Relaxed structures: R-3m Sb(01-15) on Pbam Ru5Si3(010)

4 cells of Sb(01-15) on 6 of Ru5Si3(010), with [3-411] along [102]; the film is strained by +3.1% and −3.3% in the plane and −0.3% along its normal. The learned potential PET-MAD placed the film on the substrate, for up to three pairs of terminations. DFT then relaxed up to 6 Å on each side of the interface, with the rest of the substrate held and the rest of the film rigid, and the same atoms of each slab alone.

The interface (Ru90Sb48Si54), relaxed in r2SCAN+rVV10:
192
Lattice="8.0324 5.2316 0 -8.0324 10.4631 0 0 0 38.4" pbc="T T F"
Si 0.001 5.194 6.787
Si 4.017 5.194 6.787
Si -4.016 10.425 6.787
Si 0.001 10.425 6.787
Si 4.017 10.425 6.787
Si 0 15.657 6.787
Ru 0.002 2.482 6.872
Ru -4.014 7.714 6.872
Ru 0.002 7.714 6.872
Ru 4.018 7.714 6.872
Ru -4.014 12.945 6.872
Ru 0.002 12.945 6.872
Ru -2.006 4.418 7.714
Ru 2.01 4.418 7.714
Ru 6.026 4.418 7.714
Ru -6.022 9.65 7.714
Ru -2.006 9.65 7.714
Ru 2.01 9.65 7.714
Si 2.01 2.003 8.128
Si -2.006 7.235 8.128
Si 2.01 7.235 8.128
Si 6.026 7.235 8.128
Si -2.006 12.467 8.128
Si 2.01 12.467 8.128
Ru 0 0.781 9.009
Ru -4.016 6.012 9.009
Ru 0 6.012 9.009
Ru 4.016 6.012 9.009
Ru -4.016 11.244 9.009
Ru 0 11.244 9.009
Ru -0.001 3.409 9.415
Ru 4.015 3.409 9.415
Ru -4.017 8.64 9.415
Ru -0.001 8.64 9.415
Ru 4.015 8.64 9.415
Ru -0.001 13.872 9.415
Si -2.007 4.576 10.2
Si 2.009 4.576 10.2
Si 6.025 4.576 10.2
Si -6.023 9.807 10.2
Si -2.007 9.807 10.2
Si 2.009 9.807 10.2
Ru 2.008 1.747 10.561
Ru -2.008 6.979 10.561
Ru 2.008 6.979 10.561
Ru 6.024 6.979 10.561
Ru -2.008 12.21 10.561
Ru 2.008 12.21 10.561
Si 0 2.618 11.633
Si 4.016 2.618 11.633
Ru -0.001 5.219 11.622
Ru 4.015 5.219 11.622
Si -4.016 7.849 11.633
Si 0 7.849 11.633
Si 4.016 7.849 11.633
Ru -4.017 10.45 11.622
Ru -0.001 10.45 11.622
Ru 4.015 10.45 11.622
Si 0 13.081 11.633
Ru -0.001 15.682 11.622
Ru -2.008 3.482 12.681
Ru 2.008 3.482 12.681
Ru -6.024 8.714 12.681
Ru -2.008 8.714 12.681
Ru 2.008 8.714 12.681
Ru -2.008 13.945 12.681
Si -2.008 5.912 12.946
Si 2.008 5.912 12.946
Si 6.024 5.912 12.946
Si -6.024 11.143 12.946
Si -2.008 11.143 12.946
Si 2.008 11.143 12.946
Ru 0 1.791 13.832
Ru -4.016 7.023 13.832
Ru 0 7.023 13.832
Ru 4.016 7.023 13.832
Ru -4.016 12.255 13.832
Ru 0 12.255 13.832
Ru 0 4.407 14.28
Ru 4.016 4.407 14.28
Ru -4.016 9.639 14.28
Ru 0 9.639 14.28
Ru 4.016 9.639 14.28
Ru 0 14.87 14.28
Si -2 3.248 15.098
Si 2.011 3.286 15.132
Si -6.027 8.4 15.084
Si -2.02 8.46 15.085
Si 2.003 8.512 15.118
Si -2.01 13.755 15.161
Ru -2.025 6.072 15.404
Ru 2.016 6.105 15.375
Ru 6.024 6.094 15.401
Ru -6.042 11.367 15.386
Ru -1.992 11.354 15.394
Ru 2.005 11.258 15.459
Si -4.029 10.574 16.441
Si -0.026 15.657 16.442
Ru -0.009 2.629 16.502
Si -0.007 5.291 16.473
Si 4.045 5.265 16.509
Ru -3.996 7.788 16.485
Ru -0.044 7.843 16.494
Ru 4.053 7.822 16.513
Si 3.971 10.407 16.505
Si 0.043 10.455 16.536
Ru -0.011 13.052 16.522
Ru 4 2.642 16.551
Ru -5.996 9.575 17.396
Ru -2.055 9.626 17.434
Ru -1.981 4.375 17.482
Ru 1.993 4.427 17.489
Ru 6.026 4.378 17.563
Si 2.034 6.976 17.647
Ru 1.992 9.392 17.616
Si 1.993 2.042 17.938
Si -2.041 7.22 17.929
Si 6.045 7.214 17.942
Si 1.993 12.472 17.975
Si -2.002 12.539 18.095
Ru 0.076 0.808 18.592
Ru -4.088 5.995 18.697
Ru -0.022 6.102 18.707
Ru -4.021 11.288 18.706
Ru 4.033 6.029 18.788
Ru 0.006 11.32 18.786
Ru -4.058 8.627 19.105
Ru 3.864 3.382 19.238
Ru 0.079 3.463 19.262
Ru -0.219 8.754 19.262
Ru 4.308 8.668 19.37
Ru 0.059 13.914 19.358
Si -5.951 9.962 19.676
Si -2.176 10.087 19.717
Si -1.779 4.798 19.789
Si 2.007 4.882 19.834
Si 1.993 9.884 19.831
Si 5.871 4.388 19.947
Ru 2.019 7.432 19.994
Ru 6.219 6.732 20.347
Ru 1.87 1.716 20.424
Ru -2.154 7.027 20.387
Ru 2.053 12.095 20.678
Ru -2.058 12.34 20.662
Sb -7.928 10.435 21.438
Sb -3.919 5.241 21.463
Sb 4.042 7.104 21.576
Sb 0.044 7.553 21.586
Sb -0.13 10.79 21.565
Sb -3.961 8.603 21.657
Sb -0.159 2.996 21.823
Sb -4.245 11.623 21.962
Sb -1.858 13.405 23.235
Sb 2.226 4.366 23.371
Sb 2.045 12.236 23.451
Sb -1.755 5.469 23.632
Sb 4.764 5.309 24.235
Sb 0.622 14.611 24.176
Sb 0.781 6.691 24.363
Sb -3.289 7.834 24.422
Sb -4.673 10.937 24.944
Sb -0.661 1.699 25.228
Sb 3.352 8.218 25.199
Sb -0.72 9.498 25.235
Sb -2.131 11.943 25.792
Sb 1.904 2.812 25.855
Sb 1.853 10.497 26.011
Sb -2.123 4.025 26.075
Sb 4.493 4.348 27.262
Sb 0.477 5.655 27.262
Sb -3.54 6.963 27.262
Sb 0.476 13.503 27.262
Sb 7.047 5.436 28.041
Sb 3.031 6.744 28.041
Sb -0.985 8.052 28.041
Sb -5.001 9.36 28.041
Sb 1.641 1.927 29.055
Sb -2.375 3.235 29.055
Sb 1.641 9.775 29.055
Sb -2.375 11.082 29.055
Sb 4.188 2.999 29.803
Sb 0.172 4.307 29.803
Sb -3.845 5.615 29.803
Sb 0.171 12.154 29.803
Sb 6.851 4.823 30.921
Sb 2.835 6.131 30.921
Sb -1.181 7.439 30.921
Sb -5.198 8.747 30.921
Sb 5.402 7.207 31.624
Sb 1.386 8.515 31.624
Sb -2.631 9.823 31.624
Sb -6.647 11.131 31.624

The strained slab of R-3m Sb(01-15) alone (Sb48), relaxed in r2SCAN+rVV10:
48
Lattice="8.0324 5.2316 0 -8.0324 10.4631 0 0 0 24" pbc="T T F"
Sb 4.915 6.578 6.939
Sb 0.902 7.887 6.94
Sb -3.115 9.197 6.942
Sb -7.133 10.504 6.942
Sb -0.552 2.416 7.65
Sb 3.467 8.955 7.65
Sb -0.548 10.262 7.651
Sb -4.567 11.572 7.65
Sb 2.101 4.275 8.717
Sb -1.915 5.583 8.717
Sb 2.102 12.123 8.718
Sb -1.915 13.43 8.717
Sb 4.636 5.318 9.515
Sb 0.62 6.627 9.515
Sb -3.397 7.934 9.516
Sb 0.619 14.474 9.515
Sb -0.776 1.786 10.491
Sb 3.24 8.326 10.492
Sb -0.777 9.633 10.492
Sb -4.793 10.941 10.491
Sb 1.785 2.89 11.214
Sb -2.231 4.198 11.214
Sb 1.785 10.737 11.215
Sb -2.231 12.045 11.214
Sb 4.497 4.376 12.708
Sb 0.481 5.684 12.708
Sb -3.535 6.992 12.708
Sb 0.481 13.531 12.708
Sb 7.052 5.465 13.487
Sb 3.036 6.772 13.487
Sb -0.98 8.08 13.487
Sb -4.996 9.388 13.487
Sb 1.646 1.956 14.5
Sb -2.37 3.264 14.5
Sb 1.646 9.803 14.5
Sb -2.37 11.111 14.5
Sb 4.192 3.028 15.249
Sb 0.176 4.335 15.249
Sb -3.84 5.643 15.249
Sb 0.176 12.183 15.249
Sb 6.856 4.851 16.367
Sb 2.84 6.159 16.367
Sb -1.177 7.467 16.367
Sb -5.193 8.775 16.367
Sb 5.407 7.236 17.069
Sb 1.39 8.543 17.069
Sb -2.626 9.851 17.069
Sb -6.642 11.159 17.069

The interface (Ru90Sb48Si54), relaxed in r2SCAN+rVV10:
192
Lattice="8.0324 5.2316 0 -8.0324 10.4631 0 0 0 38.4" pbc="T T F"
Ru -2.007 4.869 6.872
Ru 2.009 4.869 6.872
Ru 6.026 4.869 6.872
Ru -6.023 10.1 6.872
Ru -2.007 10.1 6.872
Ru 2.009 10.1 6.872
Si 2.007 2.356 6.957
Si -2.009 7.587 6.957
Si 2.007 7.587 6.957
Si 6.023 7.587 6.957
Si -2.009 12.819 6.957
Si 2.007 12.819 6.957
Ru 0.003 0.761 7.641
Ru -4.013 5.993 7.641
Ru 0.003 5.993 7.641
Ru 4.019 5.993 7.641
Ru -4.013 11.224 7.641
Ru 0.003 11.224 7.641
Ru -0.002 3.302 8.054
Ru 4.014 3.302 8.054
Ru -4.018 8.534 8.054
Ru -0.002 8.534 8.054
Ru 4.014 8.534 8.054
Ru -0.002 13.765 8.054
Si -2.007 4.409 9.139
Si 2.009 4.409 9.139
Si 6.026 4.409 9.139
Si -6.023 9.64 9.139
Si -2.007 9.64 9.139
Si 2.009 9.64 9.139
Ru 2.009 1.724 9.311
Ru -2.008 6.956 9.311
Ru 2.009 6.956 9.311
Ru 6.025 6.956 9.311
Ru -2.008 12.187 9.311
Ru 2.009 12.187 9.311
Si 0.001 2.628 10.336
Si 4.017 2.628 10.336
Ru 0 5.2 10.255
Ru 4.016 5.2 10.255
Si -4.016 7.86 10.336
Si 0.001 7.86 10.336
Si 4.017 7.86 10.336
Ru -4.016 10.432 10.255
Ru 0 10.432 10.255
Ru 4.016 10.432 10.255
Si 0.001 13.092 10.336
Ru 0 15.663 10.255
Ru -2.007 3.492 11.431
Ru 2.009 3.492 11.431
Ru -6.023 8.724 11.431
Ru -2.007 8.724 11.431
Ru 2.009 8.724 11.431
Ru -2.007 13.955 11.431
Si -2.008 5.912 11.657
Si 2.008 5.912 11.657
Si 6.024 5.912 11.657
Si -6.024 11.143 11.657
Si -2.008 11.143 11.657
Si 2.008 11.143 11.657
Ru 0 1.791 12.542
Ru -4.016 7.023 12.542
Ru 0 7.023 12.542
Ru 4.016 7.023 12.542
Ru -4.016 12.255 12.542
Ru 0 12.255 12.542
Ru 0 4.407 12.991
Ru 4.016 4.407 12.991
Ru -4.016 9.639 12.991
Ru 0 9.639 12.991
Ru 4.016 9.639 12.991
Ru 0 14.87 12.991
Si -2.008 3.296 13.877
Si 2.008 3.296 13.877
Si -6.024 8.527 13.877
Si -2.008 8.527 13.877
Si 2.008 8.527 13.877
Si -2.008 13.759 13.877
Ru -2.008 6.098 14.141
Ru 2.008 6.098 14.141
Ru 6.024 6.098 14.141
Ru -6.024 11.329 14.141
Ru -2.008 11.329 14.141
Ru 2.008 11.329 14.141
Si -0.009 0.017 15.203
Ru -0.057 2.635 15.235
Si -3.979 5.223 15.196
Si -0.024 5.223 15.211
Si 4.036 5.242 15.195
Ru -4.027 7.831 15.172
Ru 0 7.803 15.191
Ru 4.079 7.882 15.221
Si -4.038 10.459 15.191
Si -0.013 10.527 15.176
Ru -3.98 13.048 15.21
Ru -0.028 13.09 15.205
Ru 2.033 4.312 16.207
Ru -1.993 9.573 16.199
Ru 1.969 9.592 16.187
Ru 6.024 4.39 16.287
Ru -6.048 9.594 16.268
Ru -1.992 4.545 16.535
Si -2.005 7.13 16.451
Si 2.016 1.92 16.576
Si 2.075 7.233 16.553
Si 6.015 7.226 16.585
Si 1.938 12.458 16.581
Si -2.037 12.475 16.716
Ru -4.204 6.028 17.404
Ru 0.24 6.031 17.446
Ru 3.972 6.049 17.431
Ru -4.018 11.22 17.416
Ru -0.013 11.29 17.434
Ru -0.001 0.83 17.451
Ru -3.961 8.598 17.728
Ru 0.01 8.641 17.759
Ru 0.104 3.436 17.904
Ru 3.973 3.407 17.872
Ru 3.887 8.707 17.894
Ru -0.039 13.888 18.009
Si 2.016 4.697 18.65
Si -6.078 9.8 18.644
Si -2.027 9.943 18.562
Si 1.955 10.042 18.564
Si 6.035 4.578 18.668
Ru -1.972 6.582 18.803
Ru 2.092 1.68 19.148
Si -2.015 4.262 19.073
Ru 6.017 7.102 19.081
Ru -2.154 12.198 19.199
Ru 2.006 12.337 19.245
Ru 2.047 7.061 19.362
Si -3.779 7.639 19.785
Si -0.154 7.709 19.8
Ru 4.05 5.159 19.968
Ru -0.089 10.277 20.019
Ru -0.121 0.204 20.131
Si 0.099 2.626 20.089
Si 4.119 7.985 20.056
Ru -4.054 10.056 20.054
Si -0.121 12.757 20.103
Si 3.983 2.735 20.162
Ru 0.062 5.109 20.206
Ru 4.014 10.375 20.325
Sb 1.846 9.087 21.311
Sb -5.965 11.041 21.512
Sb 5.835 6.074 21.585
Sb -1.829 6.458 21.602
Sb -2.033 9.553 21.603
Sb 2.244 5.82 21.748
Sb -5.504 7.856 21.825
Sb -0.291 14.211 22.309
Sb 0.188 3.901 22.802
Sb -3.738 4.885 23.216
Sb -3.308 13.119 23.172
Sb 0.448 11.374 23.573
Sb 5.857 7.798 23.918
Sb 1.995 1.901 23.979
Sb 1.798 8.937 24.28
Sb -2.248 10.631 24.282
Sb 7.521 4.959 25.194
Sb 3.36 6.292 25.284
Sb -0.722 7.587 25.344
Sb -4.726 8.901 25.275
Sb 4.91 3.925 25.849
Sb 0.769 5.246 25.941
Sb -3.31 6.56 25.997
Sb 0.782 12.957 26.008
Sb 2.198 2.275 27.278
Sb -1.819 3.583 27.278
Sb 2.198 10.122 27.278
Sb -1.818 11.43 27.278
Sb -0.357 1.187 28.058
Sb 3.659 7.726 28.058
Sb -0.357 9.034 28.058
Sb -4.373 10.342 28.058
Sb 5.049 4.695 29.071
Sb 1.033 6.003 29.071
Sb -2.983 7.311 29.071
Sb 1.033 13.851 29.071
Sb 2.503 3.623 29.82
Sb -1.513 4.931 29.82
Sb 2.503 11.471 29.82
Sb -1.513 12.779 29.82
Sb -0.161 1.8 30.937
Sb 3.856 8.339 30.937
Sb -0.161 9.647 30.937
Sb -4.177 10.955 30.937
Sb 5.305 5.955 31.64
Sb 1.289 7.263 31.64
Sb -2.728 8.571 31.64
Sb -6.744 9.879 31.64

The interface (Ru90Sb48Si54), relaxed in r2SCAN+rVV10:
192
Lattice="8.0324 5.2316 0 -8.0324 10.4631 0 0 0 38.4" pbc="T T F"
Ru -0.003 0.756 6.754
Ru -4.019 5.988 6.754
Ru -0.003 5.988 6.754
Ru 4.013 5.988 6.754
Ru -4.019 11.219 6.754
Ru -0.003 11.219 6.754
Ru -0.002 3.445 6.951
Ru 4.014 3.445 6.951
Ru -4.019 8.677 6.951
Ru -0.002 8.677 6.951
Ru 4.014 8.677 6.951
Ru -0.002 13.909 6.951
Si -2.01 4.412 7.815
Si 2.007 4.412 7.815
Si 6.023 4.412 7.815
Si -6.026 9.644 7.815
Si -2.01 9.644 7.815
Si 2.007 9.644 7.815
Ru 2.007 1.643 7.891
Ru -2.009 6.874 7.891
Ru 2.007 6.874 7.891
Ru 6.023 6.874 7.891
Ru -2.009 12.106 7.891
Ru 2.007 12.106 7.891
Si 0 2.653 9.149
Si 4.016 2.653 9.149
Si -4.017 7.884 9.149
Si 0 7.884 9.149
Si 4.016 7.884 9.149
Si 0 13.116 9.149
Ru 0 0.028 9.197
Ru -4.016 5.26 9.197
Ru 0 5.26 9.197
Ru 4.016 5.26 9.197
Ru -4.016 10.491 9.197
Ru 0 10.491 9.197
Ru -2.008 3.442 10.154
Ru 2.008 3.442 10.154
Ru -6.024 8.674 10.154
Ru -2.008 8.674 10.154
Ru 2.008 8.674 10.154
Ru -2.008 13.905 10.154
Si -2.008 5.881 10.516
Si 2.008 5.881 10.516
Si 6.024 5.881 10.516
Si -6.024 11.113 10.516
Si -2.008 11.113 10.516
Si 2.008 11.113 10.516
Ru -0.001 1.802 11.356
Ru -4.017 7.034 11.356
Ru -0.001 7.034 11.356
Ru 4.015 7.034 11.356
Ru -4.017 12.266 11.356
Ru -0.001 12.266 11.356
Ru 0 4.407 11.815
Ru 4.016 4.407 11.815
Ru -4.016 9.639 11.815
Ru 0 9.639 11.815
Ru 4.016 9.639 11.815
Ru 0 14.87 11.815
Si -2.008 3.296 12.7
Si 2.008 3.296 12.7
Si -6.024 8.527 12.7
Si -2.008 8.527 12.7
Si 2.008 8.527 12.7
Si -2.008 13.759 12.7
Ru -2.008 6.098 12.965
Ru 2.008 6.098 12.965
Ru 6.024 6.098 12.965
Ru -6.024 11.329 12.965
Ru -2.008 11.329 12.965
Ru 2.008 11.329 12.965
Si 0 0 14.034
Ru 0 2.616 14.034
Ru 4.016 2.616 14.034
Si -4.016 5.232 14.034
Si 0 5.232 14.034
Si 4.016 5.232 14.034
Ru -4.016 7.847 14.034
Ru 0 7.847 14.034
Ru 4.016 7.847 14.034
Si -4.016 10.463 14.034
Si 0 10.463 14.034
Ru 0 13.079 14.034
Ru 2.003 9.56 15.046
Ru 6.034 4.332 15.071
Ru -2.017 4.365 15.104
Ru 2.027 4.362 15.101
Ru -6.037 9.64 15.118
Ru -2.005 9.585 15.104
Si 2.012 1.914 15.297
Si -2.01 7.121 15.267
Si 2.017 7.121 15.278
Si 6.03 7.166 15.313
Si -1.997 12.359 15.322
Si 2.001 12.475 15.433
Ru -4.074 6.061 16.244
Ru 0.015 6.053 16.219
Ru 4.072 6.078 16.236
Ru 0.045 11.301 16.242
Ru -0.039 0.851 16.251
Ru -4.002 11.305 16.251
Ru 0.018 8.667 16.638
Ru 0.022 3.459 16.728
Ru 4.039 3.468 16.741
Ru -4.066 8.688 16.726
Ru 3.971 8.702 16.761
Ru 0.015 13.93 16.764
Si 6.05 4.762 17.41
Si 2.017 9.917 17.426
Si -2.033 4.559 17.52
Si -2.051 9.818 17.513
Si 2.049 4.555 17.559
Si -6.053 9.802 17.627
Ru -2.02 6.994 17.742
Ru 1.986 1.777 17.797
Ru 2.062 6.967 17.782
Ru -1.976 12.233 17.825
Ru 5.988 7.217 17.883
Ru 2.016 12.264 18.018
Si 0.037 7.786 18.79
Ru -0.001 10.383 18.807
Ru -0.048 5.239 18.936
Si -4.005 7.817 18.946
Ru -3.98 10.529 18.944
Si -3.978 13.008 18.937
Si -0.011 2.617 19.028
Ru 4.223 5.285 19.037
Ru 7.864 5.36 19.02
Si 0.009 13.032 18.991
Si 3.977 7.906 19.109
Ru 3.976 10.41 19.118
Ru 2.056 3.559 19.917
Si 2.082 6.085 19.912
Si -2.002 6.173 19.911
Ru -1.968 8.681 19.945
Si -1.888 11.245 20.01
Si -6.007 11.489 20.035
Si 6.026 6.414 20.096
Ru -6.072 9.025 20.104
Si 1.864 10.929 20.099
Ru 1.856 8.458 20.215
Ru -1.964 13.652 20.233
Ru -1.935 3.54 20.314
Sb -3.927 9.188 21.519
Sb -0.068 14.889 21.549
Sb 0.244 4.533 21.631
Sb 3.895 4.509 21.558
Sb -0.223 7.542 21.672
Sb -3.481 5.411 21.915
Sb 1.875 12.396 22.231
Sb -2.421 12.893 22.683
Sb 2.48 8.768 22.83
Sb -1.813 2.599 22.898
Sb -5.263 11.927 23.384
Sb -1.087 10.431 23.673
Sb 3.828 6.422 23.783
Sb 0.004 0.566 24.044
Sb -3.798 9.606 24.397
Sb 0.166 7.971 24.563
Sb -2.534 6.486 25.153
Sb 5.646 3.944 25.27
Sb 1.431 5.173 25.368
Sb 1.61 13.146 25.403
Sb -1.164 4.061 25.757
Sb 3.006 2.807 25.966
Sb 2.966 10.74 26.043
Sb -0.936 11.983 26.118
Sb 0.384 1.253 27.376
Sb 4.4 7.793 27.376
Sb 0.384 9.1 27.376
Sb -3.632 10.408 27.376
Sb 5.861 5.396 28.155
Sb 1.845 6.704 28.155
Sb -2.171 8.012 28.155
Sb -6.187 9.32 28.155
Sb 3.235 3.673 29.169
Sb -0.781 4.981 29.169
Sb -4.797 6.289 29.169
Sb -0.781 12.829 29.169
Sb 0.689 2.602 29.917
Sb 4.705 9.141 29.917
Sb 0.689 10.449 29.917
Sb -3.327 11.757 29.917
Sb 6.058 6.009 31.035
Sb 2.042 7.317 31.035
Sb -1.975 8.625 31.035
Sb -5.991 9.933 31.035
Sb 3.491 4.933 31.738
Sb -0.525 6.241 31.738
Sb -4.542 7.549 31.738
Sb -0.525 14.088 31.738
